Relaxed crystal structures

CoSbS (P213), relaxed in r2SCAN+rVV10:
{"group": "P2_13", "cell": {"a": 5.809}, "sites": [["Co", "4a", 0.0175, 0.0175, 0.0175], ["Sb", "4a", 0.373, 0.373, 0.373], ["S", "4a", 0.6219, 0.6219, 0.6219]]}

NaSbS2 (C2/m), relaxed in r2SCAN+rVV10:
{"group": "C2/m", "cell": {"a": 12.663, "b": 5.548, "c": 5.811, "beta": 116.18}, "sites": [["Na", "4i", 0.1259, 0, 0.3715], ["Sb", "4i", 0.3686, 0, 0.0908], ["S", "4i", 0.1353, 0, 0.8745], ["S", "4i", 0.3785, 0, 0.6832]]}

Rb2Sb4S7 (P21/c), relaxed in r2SCAN+rVV10:
{"group": "P2_1/c", "cell": {"a": 7.079, "b": 12.321, "c": 10.706, "beta": 128.38}, "sites": [["Rb", "4e", 0.1465, 0.0637, 0.3509], ["Sb", "4e", 0.3296, 0.1549, 0.0511], ["Sb", "4e", 0.4063, 0.6362, 0.6522], ["S", "2a", 0, 0, 0], ["S", "4e", 0.1723, 0.2284, 0.6494], ["S", "4e", 0.3188, 0.7003, 0.8261], ["S", "4e", 0.382, 0.5375, 0.2168]]}

Cs2Sb4S7 (C2/c), relaxed in r2SCAN+rVV10:
{"group": "C2/c", "cell": {"a": 10.478, "b": 8.108, "c": 18.456, "beta": 93.17}, "sites": [["Cs", "8f", 0.1633, 0.1379, 0.2022], ["Sb", "8f", 0.0153, 0.3599, 0.6191], ["Sb", "8f", 0.1658, 0.0281, 0.4671], ["S", "4e", 0, 0.5305, 0.25], ["S", "8f", 0.0168, 0.2114, 0.0297], ["S", "8f", 0.1008, 0.1086, 0.849], ["S", "8f", 0.2311, 0.2465, 0.6212]]}
